Relaxed point defects in ZrInPtLi (F-43m)

Each is one defect in a periodic cell, named by the atoms that it adds and removes. Nearby atoms may have rearranged, and its site needn't be the most stable one. Unless it was free, the lattice is the bulk crystal's, which may come from another functional.

Zr in place of one In atom (In12Li13Pt13Zr14, charge -3, atomic moments summing to 2.7 μB), relaxed in r2SCAN:
52
Lattice="9.7624 0 -3.2541 3.2541 -9.7624 0 0 3.2541 -9.7624" pbc="T T T"
Pt 8.138 -4.893 -11.368
Li 11.42 -4.909 -11.373
Li 8.148 -1.651 -11.397
Pt 8.147 1.639 -11.404
In 6.512 -6.524 -9.768
Zr 9.764 -6.533 -9.774
In 3.252 -3.267 -9.764
In 9.797 -3.266 -9.77
Zr 6.489 -3.243 -9.756
Zr 3.236 0.005 -9.788
In 6.508 -0.017 -9.813
Zr 9.778 0.013 -9.8
Pt 4.876 -4.903 -8.187
Li 8.173 -4.924 -8.192
Li 4.815 -1.576 -8.204
Pt 8.16 -1.63 -8.218
Li 1.638 1.638 -8.163
Pt 4.879 1.608 -8.169
Li 8.125 1.578 -8.159
Pt 11.384 -4.922 -8.139
Pt 1.642 -1.62 -8.148
In 9.773 -6.574 -6.529
In 3.261 -6.515 -6.522
Zr 6.49 -6.475 -6.487
Zr 3.302 -3.258 -6.481
Zr 9.706 -3.266 -6.489
Zr 6.495 -0.071 -6.49
In 3.232 0.032 -6.512
In 9.747 -0.024 -6.535
Zr 6.501 -3.242 -6.43
Pt 11.4 -8.167 -4.866
Pt 4.844 -8.12 -4.858
Li 8.127 -8.142 -4.883
Pt 8.234 -5.015 -4.863
Li 11.356 -4.917 -4.886
Li 1.631 -1.632 -4.887
Li 4.778 -4.978 -4.781
Li 8.229 -1.551 -4.797
Pt 4.732 -1.522 -4.805
In 3.203 -3.254 -3.251
Zr 6.5 -3.261 -3.338
In 9.755 -3.293 -3.263
In 6.482 -0.015 -3.255
Zr 9.758 -0.002 -3.257
Zr 9.792 -6.562 -3.223
Zr 3.217 -6.54 -3.237
In 6.519 -6.516 -3.242
Zr 3.198 0.04 -3.212
Li 4.872 -1.643 -1.68
Li 4.867 -8.129 -1.616
Pt 4.834 -4.893 -1.648
Pt 1.595 -1.617 -1.603

Zr in place of one In atom (In12Li13Pt13Zr14, charge -2, atomic moments summing to 2 μB), loosely relaxed in r2SCAN:
52
Lattice="9.7624 0 -3.2541 3.2541 -9.7624 0 0 3.2541 -9.7624" pbc="T T T"
Pt 8.132 -4.917 -11.377
Li 11.397 -4.919 -11.385
Li 8.158 -1.653 -11.414
Pt 8.156 1.659 -11.414
Zr 9.76 -6.535 -9.774
In 3.257 -3.267 -9.755
In 9.776 -3.272 -9.777
Zr 6.51 -3.244 -9.778
Zr 3.234 0.002 -9.785
In 6.501 0.002 -9.825
Zr 9.774 0.02 -9.815
Zr 3.271 -6.487 -9.737
In 6.498 -6.508 -9.749
Pt 8.14 -1.609 -8.281
Li 8.185 -4.937 -8.186
Pt 1.625 -1.625 -8.159
Li 4.847 -1.595 -8.184
Li 1.633 1.621 -8.157
Pt 4.873 1.607 -8.167
Li 8.129 1.587 -8.168
Pt 11.365 -4.921 -8.141
Pt 4.941 -4.803 -8.057
In 9.772 -6.574 -6.513
In 3.266 -6.503 -6.511
Zr 6.521 -6.528 -6.493
Zr 9.684 -3.258 -6.484
Zr 3.229 -3.242 -6.49
Zr 6.514 -0.057 -6.5
In 3.236 0.008 -6.514
In 9.735 -0.025 -6.543
Zr 6.589 -3.188 -6.431
Li 8.131 -8.161 -4.875
Pt 11.408 -8.175 -4.851
Pt 4.85 -8.137 -4.864
Li 11.35 -4.919 -4.882
Li 1.591 -1.629 -4.88
Pt 4.752 -1.622 -4.858
Pt 8.165 -5.044 -4.849
Li 4.832 -4.924 -4.828
Li 8.242 -1.513 -4.762
Zr 6.522 -3.254 -3.306
In 9.745 -3.293 -3.274
In 6.469 -0.031 -3.267
Zr 9.778 -6.571 -3.227
Zr 3.222 -6.53 -3.249
In 6.497 -6.537 -3.232
In 3.19 -3.264 -3.245
Zr 3.201 0.011 -3.231
Li 4.861 -1.636 -1.67
Li 4.858 -8.141 -1.635
Pt 4.836 -4.893 -1.642
Pt 1.593 -1.6 -1.596

Zr in place of one In atom (In12Li13Pt13Zr14, charge -4, atomic moments summing to 3.3 μB), relaxed in r2SCAN:
52
Lattice="9.7624 0 -3.2541 3.2541 -9.7624 0 0 3.2541 -9.7624" pbc="T T T"
Li 11.43 -4.911 -11.366
Li 8.146 -1.653 -11.37
Pt 8.134 1.634 -11.409
Pt 8.141 -4.896 -11.349
In 6.506 -6.528 -9.768
Zr 9.768 -6.543 -9.777
In 3.24 -3.271 -9.77
In 9.81 -3.259 -9.765
Zr 3.229 0.011 -9.794
In 6.506 -0.016 -9.809
Zr 9.8 0.037 -9.808
Zr 6.496 -3.248 -9.684
Pt 8.233 -1.542 -8.252
Pt 4.794 -4.973 -8.228
Li 8.215 -4.964 -8.23
Li 4.775 -1.549 -8.228
Pt 4.877 1.609 -8.17
Li 1.649 1.659 -8.163
Pt 11.373 -4.931 -8.134
Pt 1.656 -1.615 -8.147
Li 8.123 1.567 -8.146
In 9.759 -6.569 -6.516
In 3.251 -6.52 -6.513
Zr 6.5 -6.437 -6.51
Zr 3.326 -3.262 -6.501
Zr 9.669 -3.271 -6.512
Zr 6.504 -3.246 -6.494
Zr 6.49 -0.094 -6.513
In 3.244 0.035 -6.499
In 9.763 -0.011 -6.529
Pt 11.387 -8.167 -4.873
Pt 4.86 -8.105 -4.855
Li 8.126 -8.13 -4.893
Li 11.336 -4.907 -4.901
Li 1.635 -1.637 -4.89
Li 4.796 -4.981 -4.778
Pt 8.227 -5.015 -4.796
Li 8.207 -1.559 -4.804
Pt 4.749 -1.538 -4.775
In 3.195 -3.266 -3.256
Zr 6.502 -3.27 -3.332
In 9.758 -3.29 -3.257
In 6.478 -0.009 -3.255
Zr 9.737 -0.021 -3.273
Zr 9.794 -6.563 -3.205
Zr 3.216 -6.54 -3.234
In 6.517 -6.518 -3.209
Zr 3.203 0.04 -3.209
Li 4.873 -1.652 -1.692
Li 4.876 -8.118 -1.589
Pt 4.831 -4.888 -1.635
Pt 1.599 -1.624 -1.612

In in place of one Pt atom (In14Li13Pt12Zr13, charge +1, atomic moments summing to 1.3 μB), relaxed in r2SCAN:
52
Lattice="9.7624 0 -3.2541 3.2541 -9.7624 0 0 3.2541 -9.7624" pbc="T T T"
Pt 8.147 -4.887 -11.407
Li 11.339 -4.878 -11.394
Li 8.184 -1.584 -11.444
Pt 8.125 1.604 -11.382
In 6.553 -6.549 -9.8
Zr 9.751 -6.519 -9.756
In 9.748 -3.254 -9.755
In 3.2 -3.215 -9.806
Zr 6.556 -3.192 -9.82
Zr 3.237 0.003 -9.765
In 6.5 -0.002 -9.759
Zr 9.747 -0.013 -9.752
In 4.856 -4.88 -8.122
Li 8.163 -4.899 -8.127
Pt 11.361 -4.886 -8.109
Pt 1.597 -1.618 -8.14
Li 4.866 -1.606 -8.145
Pt 8.129 -1.61 -8.119
Li 1.612 1.578 -8.127
Pt 4.878 1.612 -8.128
Li 8.11 1.589 -8.116
In 3.2 -6.551 -6.459
In 9.756 -6.525 -6.499
Zr 9.749 -3.253 -6.509
In 6.532 -3.224 -6.476
In 3.244 -0.016 -6.505
Zr 6.486 0 -6.506
In 9.738 0.007 -6.494
Zr 6.544 -6.582 -6.438
Zr 3.159 -3.191 -6.436
Pt 4.862 -8.158 -4.867
Pt 11.363 -8.14 -4.87
Pt 8.129 -4.878 -4.872
Li 11.359 -4.862 -4.916
Pt 4.87 -1.629 -4.862
Li 8.105 -1.639 -4.903
Li 8.185 -8.195 -4.833
Li 4.866 -4.876 -4.848
Li 1.573 -1.564 -4.808
In 6.501 -6.516 -3.255
Zr 9.745 -6.509 -3.253
In 9.761 -3.258 -3.27
Zr 9.699 -0.061 -3.286
Zr 3.239 -6.513 -3.247
In 3.238 -3.252 -3.244
Zr 6.499 -3.264 -3.246
Zr 3.246 0.001 -3.248
In 6.506 -0.023 -3.244
Li 4.877 -8.149 -1.654
Li 4.907 -1.662 -1.657
Pt 4.871 -4.865 -1.633
Pt 1.61 -1.622 -1.634

In in place of one Pt atom (In14Li13Pt12Zr13, charge -1, atomic moments summing to 1.4 μB), loosely relaxed in r2SCAN:
52
Lattice="9.7624 0 -3.2541 3.2541 -9.7624 0 0 3.2541 -9.7624" pbc="T T T"
Pt 8.141 -4.876 -11.417
Li 11.322 -4.875 -11.396
Li 8.168 -1.577 -11.44
Pt 8.109 1.596 -11.394
In 6.553 -6.553 -9.801
Zr 9.746 -6.523 -9.754
In 3.213 -3.24 -9.796
Zr 6.548 -3.201 -9.823
In 9.748 -3.247 -9.754
Zr 3.234 -0.002 -9.769
In 6.498 -0.008 -9.772
Zr 9.745 -0.005 -9.75
Pt 1.575 -1.603 -8.156
Li 4.864 -1.603 -8.152
In 4.946 -4.919 -8.086
Li 8.141 -4.899 -8.124
Pt 11.346 -4.888 -8.095
Pt 8.14 -1.59 -8.12
Li 1.623 1.589 -8.123
Pt 4.894 1.597 -8.148
Li 8.106 1.581 -8.107
In 3.205 -6.545 -6.458
In 9.741 -6.529 -6.498
Zr 3.185 -3.223 -6.467
In 6.526 -3.209 -6.481
Zr 9.741 -3.247 -6.51
In 3.243 -0.023 -6.508
Zr 6.478 -0.001 -6.505
In 9.733 -0.001 -6.475
Zr 6.595 -6.617 -6.387
Pt 11.338 -8.13 -4.883
Li 11.376 -4.867 -4.931
Pt 8.132 -4.85 -4.864
Pt 4.865 -1.615 -4.859
Li 8.111 -1.618 -4.886
Pt 4.842 -8.191 -4.843
Li 8.168 -8.202 -4.818
Li 4.871 -4.877 -4.846
Li 1.59 -1.569 -4.826
In 6.495 -6.513 -3.259
Zr 9.741 -6.492 -3.263
Zr 6.493 -3.253 -3.254
In 3.23 -3.248 -3.264
In 9.765 -3.242 -3.276
Zr 9.72 -0.023 -3.262
Zr 3.231 -6.521 -3.248
Zr 3.241 -0.001 -3.242
In 6.503 -0.018 -3.243
Li 4.888 -8.153 -1.658
Pt 4.856 -4.85 -1.66
Li 4.892 -1.67 -1.656
Pt 1.622 -1.63 -1.64

In in place of one Pt atom (In14Li13Pt12Zr13, charge -3), loosely relaxed in r2SCAN:
52
Lattice="9.7624 0 -3.2541 3.2541 -9.7624 0 0 3.2541 -9.7624" pbc="T T T"
Pt 8.152 -4.871 -11.431
Li 11.279 -4.874 -11.37
Li 8.169 -1.616 -11.412
Pt 8.116 1.63 -11.386
In 6.573 -6.558 -9.836
Zr 9.74 -6.519 -9.762
In 9.727 -3.25 -9.768
In 3.226 -3.248 -9.777
Zr 6.418 -3.242 -9.769
Zr 3.231 -0.008 -9.789
In 6.522 -0.014 -9.808
Zr 9.747 0.023 -9.752
Zr 3.247 -6.412 -9.747
Li 4.886 -1.532 -8.177
Pt 4.918 1.587 -8.182
Li 8.12 -4.903 -8.127
Pt 11.344 -4.863 -8.125
Pt 1.53 -1.552 -8.143
Pt 8.139 -1.591 -8.149
Li 1.649 1.637 -8.12
Li 8.112 1.603 -8.118
In 5.113 -5.129 -7.949
Zr 3.265 -3.264 -6.617
In 3.192 -6.527 -6.461
In 9.763 -6.506 -6.521
In 6.531 -3.196 -6.502
Zr 9.739 -3.226 -6.523
In 3.254 -0.037 -6.525
Zr 6.49 0.001 -6.527
In 9.744 -0.011 -6.504
Zr 6.71 -6.719 -6.303
Li 11.38 -4.825 -4.953
Pt 4.85 -8.181 -4.852
Pt 11.307 -8.137 -4.944
Li 4.917 -4.896 -4.881
Pt 8.164 -4.817 -4.855
Li 1.639 -1.633 -4.925
Pt 4.876 -1.592 -4.866
Li 8.145 -1.572 -4.872
Li 8.253 -8.262 -4.76
Zr 9.781 -6.467 -3.282
In 3.239 -3.243 -3.321
Zr 6.517 -3.24 -3.279
In 9.765 -3.186 -3.265
Zr 3.244 -0.001 -3.261
Zr 3.237 -6.498 -3.246
In 6.525 -6.504 -3.243
In 6.527 -0.018 -3.232
Li 4.9 -8.16 -1.71
Pt 4.872 -4.801 -1.715
Li 4.893 -1.685 -1.678
Pt 1.638 -1.624 -1.66

In in place of one Pt atom (In14Li13Pt12Zr13, charge -2, atomic moments summing to 0.7 μB), loosely relaxed in r2SCAN:
52
Lattice="9.7624 0 -3.2541 3.2541 -9.7624 0 0 3.2541 -9.7624" pbc="T T T"
Zr 9.727 3.243 -12.999
Pt 8.154 -4.878 -11.423
Li 11.308 -4.872 -11.399
Li 8.169 -1.592 -11.436
Pt 8.102 1.591 -11.388
In 6.561 -6.544 -9.795
Zr 9.751 -6.521 -9.755
In 3.21 -3.25 -9.788
Zr 6.538 -3.208 -9.807
In 9.747 -3.245 -9.753
Zr 3.233 -0.001 -9.767
In 6.503 -0.012 -9.77
Zr 9.743 0.001 -9.749
Pt 1.57 -1.606 -8.155
Li 4.859 -1.601 -8.159
Pt 4.9 1.596 -8.157
In 4.963 -4.925 -8.099
Li 8.159 -4.9 -8.12
Pt 11.333 -4.881 -8.083
Pt 8.143 -1.589 -8.116
Li 1.62 1.582 -8.124
Li 8.109 1.589 -8.103
In 3.201 -6.529 -6.467
In 9.736 -6.529 -6.499
Zr 3.198 -3.249 -6.5
In 6.525 -3.215 -6.484
Zr 9.741 -3.243 -6.502
In 3.244 -0.025 -6.514
Zr 6.478 -0.007 -6.509
In 9.732 -0.001 -6.47
Zr 6.573 -6.607 -6.411
Pt 11.328 -8.125 -4.889
Li 11.375 -4.87 -4.927
Pt 8.141 -4.846 -4.856
Pt 4.863 -1.61 -4.853
Li 8.107 -1.611 -4.881
Pt 4.837 -8.199 -4.846
Li 8.16 -8.203 -4.832
Li 4.87 -4.87 -4.843
Li 1.603 -1.579 -4.838
In 6.496 -6.515 -3.263
Zr 9.744 -6.495 -3.264
Zr 6.493 -3.256 -3.256
In 3.23 -3.246 -3.266
In 9.761 -3.239 -3.269
Zr 3.233 -6.519 -3.25
Zr 3.238 0.001 -3.235
In 6.505 -0.019 -3.245
Li 4.886 -8.152 -1.657
Pt 4.856 -4.843 -1.655
Li 4.894 -1.67 -1.648
Pt 1.626 -1.626 -1.636

Zr in place of one Li atom (In27Li26Pt27Zr28, charge +3), relaxed in r2SCAN:
108
Lattice="-9.7624 0 9.7624 0 9.7624 9.7624 -9.7624 9.7624 0" pbc="T T T"
Zr -3.257 3.261 0.014
Zr -6.498 6.503 0.017
Zr -9.76 9.761 0.001
Li -1.623 1.626 1.625
Li -4.875 4.878 1.643
Li -8.129 8.13 1.628
Zr -3.258 0.019 3.26
Zr -6.503 3.26 3.257
In -3.254 3.252 3.258
Zr -0.013 3.261 3.26
Zr -9.743 6.503 3.261
In -6.502 6.499 3.26
Zr -3.254 6.508 3.256
Zr -6.499 9.747 3.261
In -9.759 9.757 3.255
Li -4.877 1.642 4.879
Li -8.117 4.878 4.881
Pt -4.878 4.871 4.883
Li -1.64 4.878 4.877
Pt -8.132 8.124 4.878
Li -4.877 8.118 4.879
Li -11.361 8.156 4.874
Pt -11.386 11.379 4.876
Li -8.153 11.365 4.874
Zr -6.499 0.02 6.501
Zr -9.745 3.261 6.502
In -6.503 3.252 6.506
Zr -3.255 3.26 6.505
In -9.746 6.499 6.506
Zr -6.503 6.508 6.505
In -3.256 6.499 6.505
Zr -0.015 6.503 6.5
In -6.5 9.742 6.503
Zr -3.259 9.748 6.5
In -13.019 9.774 6.504
Zr -9.759 9.767 6.509
In -9.777 13.019 6.503
Zr -12.962 6.56 6.56
Zr -6.554 12.969 6.558
Li -8.133 1.624 8.135
Pt -8.133 4.865 8.137
Li -4.879 4.878 8.119
Pt -11.383 8.13 8.14
Li -8.129 8.132 8.131
Pt -4.874 8.124 8.136
Li -1.624 8.132 8.132
Pt -14.646 11.379 8.137
Li -11.388 11.39 8.131
Pt -8.132 11.383 8.136
Pt -11.387 14.64 8.135
Li -11.361 4.876 8.157
Li -14.642 8.157 8.157
Li -4.873 11.366 8.154
Li -8.153 14.645 8.155
Zr -6.501 3.261 9.746
In -6.503 6.5 9.75
Zr -3.259 6.504 9.745
In -13.019 13.017 9.747
In -9.76 3.247 9.763
In -13.019 6.497 9.776
Zr -9.761 6.514 9.762
In -16.269 9.757 9.764
Zr -13.013 9.766 9.763
In -9.761 9.763 9.764
Zr -6.508 9.767 9.76
In -3.251 9.757 9.763
Zr -9.76 13.019 9.761
In -6.499 13.019 9.779
In -9.76 16.264 9.764
Pt -11.387 4.865 11.391
Li -8.156 4.876 11.363
Pt -14.645 8.123 11.392
Li -11.389 8.13 11.391
Pt -8.136 8.131 11.387
Li -4.873 8.157 11.363
Pt -17.906 11.366 11.381
Li -14.643 11.366 11.367
Pt -11.389 11.384 11.393
Li -8.128 11.391 11.391
Pt -4.872 11.38 11.39
Pt -14.64 14.636 11.416
Li -11.365 14.646 11.367
Pt -8.13 14.64 11.392
Pt -11.375 17.898 11.381
In -9.772 6.498 13.021
Zr -6.557 6.56 12.963
In -13.02 9.744 13.023
Zr -9.761 9.767 13.014
In -6.501 9.772 13.022
In -16.326 12.957 12.956
Zr -12.969 12.972 12.97
In -9.745 13.017 13.023
In -12.961 16.323 12.961
Pt -11.387 8.123 14.648
Li -8.156 8.158 14.643
Pt -14.643 11.411 14.644
Li -11.365 11.366 14.643
Pt -17.866 14.635 14.647
Pt -11.415 14.637 14.643
Pt -14.64 17.863 14.646
Pt -8.133 11.38 14.651
Zr -14.645 14.646 14.652
In -9.761 9.757 16.272
In -12.953 12.955 16.329
In -16.326 16.328 16.327
Pt -11.374 11.365 17.913
Pt -14.643 14.636 17.87
Pt -17.909 17.9 17.914

In in place of one Pt atom (In28Li27Pt26Zr27, charge +3), relaxed in r2SCAN:
108
Lattice="-9.7624 0 9.7624 0 9.7624 9.7624 -9.7624 9.7624 0" pbc="T T T"
Li -1.667 1.63 1.626
Li -4.884 4.879 1.628
Li -8.135 8.092 1.631
Zr -6.51 3.257 3.255
In -3.277 3.255 3.262
Zr -0.088 3.346 3.342
In -6.504 6.483 3.263
In -9.811 9.708 3.307
Zr -6.423 9.682 3.344
Li -4.883 1.627 4.881
Li -8.135 4.879 4.879
Pt -4.877 4.877 4.89
Li -1.676 4.932 4.931
Li -11.414 8.114 4.906
Pt -8.122 8.129 4.881
Li -4.831 8.087 4.932
Pt -11.386 11.393 4.883
Li -8.138 11.394 4.927
In -6.505 3.255 6.491
Zr -13.018 6.515 6.51
In -9.763 6.507 6.51
Zr -6.516 6.512 6.511
In -3.255 6.505 6.512
In -13.017 9.759 6.512
Zr -9.763 9.769 6.523
In -6.505 9.755 6.533
Zr -13.017 13.014 6.511
In -9.768 13.018 6.534
Zr -6.509 13.023 6.525
Li -8.138 1.627 8.099
Li -11.415 4.909 8.111
Pt -8.125 4.872 8.139
Li -4.832 4.931 8.087
Li -14.62 8.114 8.112
Pt -11.386 8.132 8.144
Li -8.136 8.139 8.139
Pt -4.878 8.124 8.135
Li -1.677 8.086 8.086
Pt -14.647 11.393 8.143
Li -11.387 11.39 8.139
Pt -8.135 11.382 8.133
Li -4.885 11.391 8.141
Pt -11.394 14.64 8.135
Li -8.135 14.642 8.14
In -9.815 3.3 9.714
Zr -6.423 3.346 9.678
In -16.222 9.707 9.717
Zr -0.09 9.679 9.677
In -13.019 6.507 9.766
Zr -9.764 6.527 9.764
In -6.505 6.526 9.762
Zr -13.004 9.77 9.765
In -9.758 9.764 9.77
Zr -6.51 9.768 9.765
In -3.277 9.754 9.762
In -12.996 13.018 9.762
Zr -9.762 13.02 9.765
In -6.515 13.008 9.771
Zr -3.271 13.023 9.764
In -9.768 16.245 9.762
Zr -13.018 16.274 9.771
Zr -6.51 16.261 9.765
Pt -11.39 4.872 11.404
Li -8.134 4.921 11.389
Pt -14.648 8.131 11.408
Li -11.387 8.139 11.39
Pt -8.136 8.122 11.393
Li -4.883 8.139 11.392
In -17.901 11.398 11.39
Li -14.603 11.391 11.39
Pt -11.395 11.381 11.394
Li -8.135 11.389 11.391
Pt -4.876 11.382 11.393
Pt -14.644 14.634 11.384
Li -11.386 14.642 11.391
Pt -8.135 14.642 11.393
Pt -11.386 17.891 11.38
Zr -13.017 6.512 13.012
In -9.766 6.526 13.023
Zr -6.509 6.526 13.018
In -12.996 9.755 13.024
Zr -9.762 9.768 13.017
In -6.513 9.764 13.015
Zr -3.268 9.77 13.017
Zr -13.003 13.023 13.018
In -9.757 13.009 13.014
In -13.016 16.269 13.021
Zr -9.763 16.261 13.018
In -16.219 13.062 13.073
Li -8.133 8.139 14.642
Pt -14.644 11.369 14.647
Li -11.385 11.391 14.64
Pt -17.907 14.634 14.648
Pt -11.386 14.632 14.643
Pt -14.647 17.894 14.644
Pt -11.394 8.124 14.651
Pt -8.136 11.381 14.653
Li -14.619 14.67 14.669
Zr -13.018 9.774 16.273
In -9.767 9.755 16.252
Zr -6.51 9.77 16.26
In -13.017 13.013 16.274
Zr -9.764 13.023 16.257
Zr -19.519 16.274 16.272
In -16.271 16.269 16.276
Pt -11.389 11.368 17.903
Pt -14.648 14.632 17.906
Pt -17.912 17.892 17.905

Pt in place of one Li atom (In27Li26Pt28Zr27, charge +3), relaxed in r2SCAN:
108
Lattice="-9.7624 0 9.7624 0 9.7624 9.7624 -9.7624 9.7624 0" pbc="T T T"
Zr -3.248 3.254 0.008
Zr -6.516 6.523 0.008
Li -1.624 1.628 1.624
Li -4.878 4.884 1.636
Li -8.137 8.141 1.621
Zr -3.247 0.015 3.246
Zr -0.009 3.254 3.247
Zr -9.752 6.523 3.245
Zr -6.517 9.756 3.245
Zr -6.508 3.261 3.253
In -3.257 3.256 3.256
In -6.506 6.504 3.256
In -9.763 9.761 3.259
Li -4.88 1.646 4.878
Li -8.121 4.885 4.88
Pt -4.881 4.877 4.882
Li -1.64 4.885 4.877
Li -11.375 8.146 4.884
Pt -8.132 8.127 4.88
Li -4.879 8.123 4.88
Pt -11.39 11.389 4.881
Li -8.147 11.375 4.887
Zr -6.515 0.015 6.514
Zr -9.753 3.254 6.514
In -6.506 3.256 6.506
Zr -3.254 3.261 6.507
Zr -13.014 6.513 6.51
In -9.763 6.517 6.523
Zr -6.509 6.514 6.508
In -3.255 6.505 6.507
Zr -0.007 6.522 6.514
In -13.009 9.76 6.516
Zr -9.764 9.77 6.509
In -6.519 9.76 6.522
Zr -3.247 9.758 6.514
In -9.762 13.008 6.515
Zr -6.508 13.018 6.51
Li -8.135 1.628 8.134
Li -11.376 4.886 8.146
Pt -8.129 4.871 8.133
Li -4.882 4.885 8.119
Li -14.637 8.148 8.147
Pt -11.394 8.13 8.131
Li -8.138 8.14 8.138
Pt -4.878 8.125 8.135
Li -1.624 8.139 8.136
Pt -14.644 11.389 8.134
Li -11.388 11.389 8.133
Pt -8.134 11.391 8.132
Li -4.883 11.379 8.146
Pt -11.39 14.637 8.135
Li -8.146 14.639 8.147
Zr -9.763 0.007 9.761
In -9.762 3.257 9.762
Zr -6.514 3.255 9.752
In -13.002 6.517 9.761
Zr -9.763 6.516 9.76
In -6.521 6.518 9.765
Zr -3.247 6.521 9.754
In -16.266 9.762 9.762
Zr -13.015 9.771 9.76
In -9.766 9.763 9.759
Zr -6.511 9.77 9.761
In -3.258 9.762 9.762
In -13.01 13.007 9.764
Zr -9.764 13.021 9.76
In -6.518 13.003 9.765
In -9.763 16.265 9.762
Pt -11.391 4.871 11.395
Li -8.147 4.885 11.372
Pt -14.645 8.127 11.392
Li -11.383 8.14 11.383
Pt -8.137 8.137 11.388
Li -4.88 8.151 11.374
Pt -17.903 11.38 11.384
Li -14.636 11.377 11.375
Pt -11.392 11.392 11.392
Li -8.137 11.386 11.384
Pt -4.878 11.388 11.394
Pt -14.645 14.642 11.395
Li -11.373 14.639 11.378
Pt -8.134 14.639 11.39
Pt -11.387 17.895 11.388
Zr -13.016 6.514 13.015
In -9.76 6.517 13.004
Zr -6.517 6.522 13.007
In -13.005 9.76 13.005
Zr -9.763 9.77 13.013
In -6.518 9.761 13.007
In -16.302 12.978 12.986
Zr -13.015 13.019 13.016
In -9.759 13.003 13.007
In -12.983 16.296 12.987
Pt -11.39 8.125 14.646
Li -8.147 8.149 14.64
Pt -14.643 11.375 14.645
Li -11.376 11.378 14.637
Pt -8.132 11.388 14.647
Pt -17.891 14.642 14.643
Pt -14.653 14.643 14.632
Pt -11.382 14.639 14.647
Pt -14.643 17.887 14.644
In -9.762 9.761 16.267
In -12.987 12.983 16.299
In -16.3 16.297 16.304
Pt -11.382 11.38 17.904
Pt -14.64 14.639 17.903
Pt -17.899 17.895 17.901

One Li vacancy (In27Li26Pt27Zr27, charge -1), relaxed in r2SCAN:
107
Lattice="-9.7624 0 9.7624 0 9.7624 9.7624 -9.7624 9.7624 0" pbc="T T T"
Li -1.624 1.627 1.625
Li -4.879 4.881 1.621
Li -8.133 8.135 1.625
Zr -3.255 0.002 3.255
Zr -6.509 3.26 3.252
In -3.254 3.252 3.255
Zr -9.767 6.513 3.255
In -6.508 6.506 3.255
In -9.762 9.76 3.258
Li -4.878 1.623 4.879
Li -8.137 4.881 4.879
Pt -4.881 4.875 4.883
Li -1.622 4.881 4.879
Li -11.397 8.125 4.887
Pt -8.133 8.127 4.883
Li -4.879 8.139 4.879
Pt -11.39 11.385 4.883
Li -8.122 11.4 4.887
Zr -6.506 0.004 6.506
Zr -9.765 3.263 6.505
In -6.508 3.252 6.509
Zr -3.253 3.259 6.509
In -9.767 6.509 6.513
Zr -6.51 6.516 6.509
In -3.254 6.506 6.51
In -13.013 9.755 6.512
Zr -9.762 9.77 6.505
In -6.511 9.765 6.513
In -9.756 13.011 6.512
Li -8.133 1.627 8.133
Li -11.397 4.889 8.122
Pt -8.133 4.873 8.136
Li -4.879 4.881 8.137
Li -14.633 8.125 8.123
Pt -11.392 8.126 8.134
Li -8.133 8.135 8.133
Pt -4.88 8.126 8.135
Li -1.625 8.135 8.132
Pt -14.643 11.384 8.135
Li -11.387 11.39 8.132
Pt -8.132 11.387 8.135
Li -4.887 11.399 8.123
Pt -11.391 14.635 8.135
Li -8.123 14.635 8.123
Zr -9.763 0.007 9.761
Zr -13.018 3.263 9.758
In -9.762 3.253 9.763
Zr -6.505 3.263 9.765
Zr -16.268 6.513 9.757
In -13.013 6.509 9.758
Zr -9.762 6.512 9.762
In -6.511 6.509 9.769
Zr -3.255 6.513 9.765
In -16.267 9.76 9.763
Zr -13.018 9.77 9.762
In -9.761 9.759 9.764
Zr -6.505 9.769 9.762
In -3.256 9.76 9.763
In -13.013 13.011 9.769
Zr -9.762 13.025 9.762
In -6.511 13.011 9.757
In -9.762 16.265 9.763
Pt -11.39 4.873 11.393
Li -8.123 4.889 11.397
Pt -14.643 8.127 11.393
Li -11.387 8.135 11.388
Pt -8.13 8.125 11.396
Li -4.886 8.126 11.397
Pt -17.893 11.385 11.394
Li -14.633 11.4 11.397
Pt -11.392 11.386 11.394
Li -8.132 11.39 11.388
Pt -4.88 11.384 11.393
Pt -14.642 14.637 11.369
Li -11.397 14.635 11.396
Pt -8.133 14.635 11.393
Pt -11.393 17.886 11.394
Zr -9.758 3.263 13.018
Zr -13.015 6.516 13.014
In -9.757 6.509 13.014
Zr -16.267 9.774 13.019
In -13.013 9.766 13.014
Zr -9.762 9.769 13.018
In -6.511 9.754 13.014
In -16.25 13.036 13.038
In -9.768 13.011 13.015
In -13.035 16.249 13.036
Zr -13.068 13.075 13.066
Zr -16.215 16.221 13.07
Pt -11.39 8.126 14.645
Li -8.124 8.126 14.633
Pt -14.642 11.364 14.645
Li -11.396 11.399 14.633
Pt -8.132 11.384 14.646
Pt -17.919 14.638 14.646
Pt -11.368 14.635 14.644
Pt -14.645 17.913 14.644
Zr -16.221 13.075 16.216
Zr -13.07 16.224 16.214
Zr -9.758 6.514 16.268
Zr -13.018 9.773 16.267
In -9.762 9.76 16.27
In -13.035 13.034 16.252
In -16.252 16.251 16.253
Pt -11.394 11.386 17.894
Pt -14.644 14.636 17.919
Pt -17.894 17.887 17.895
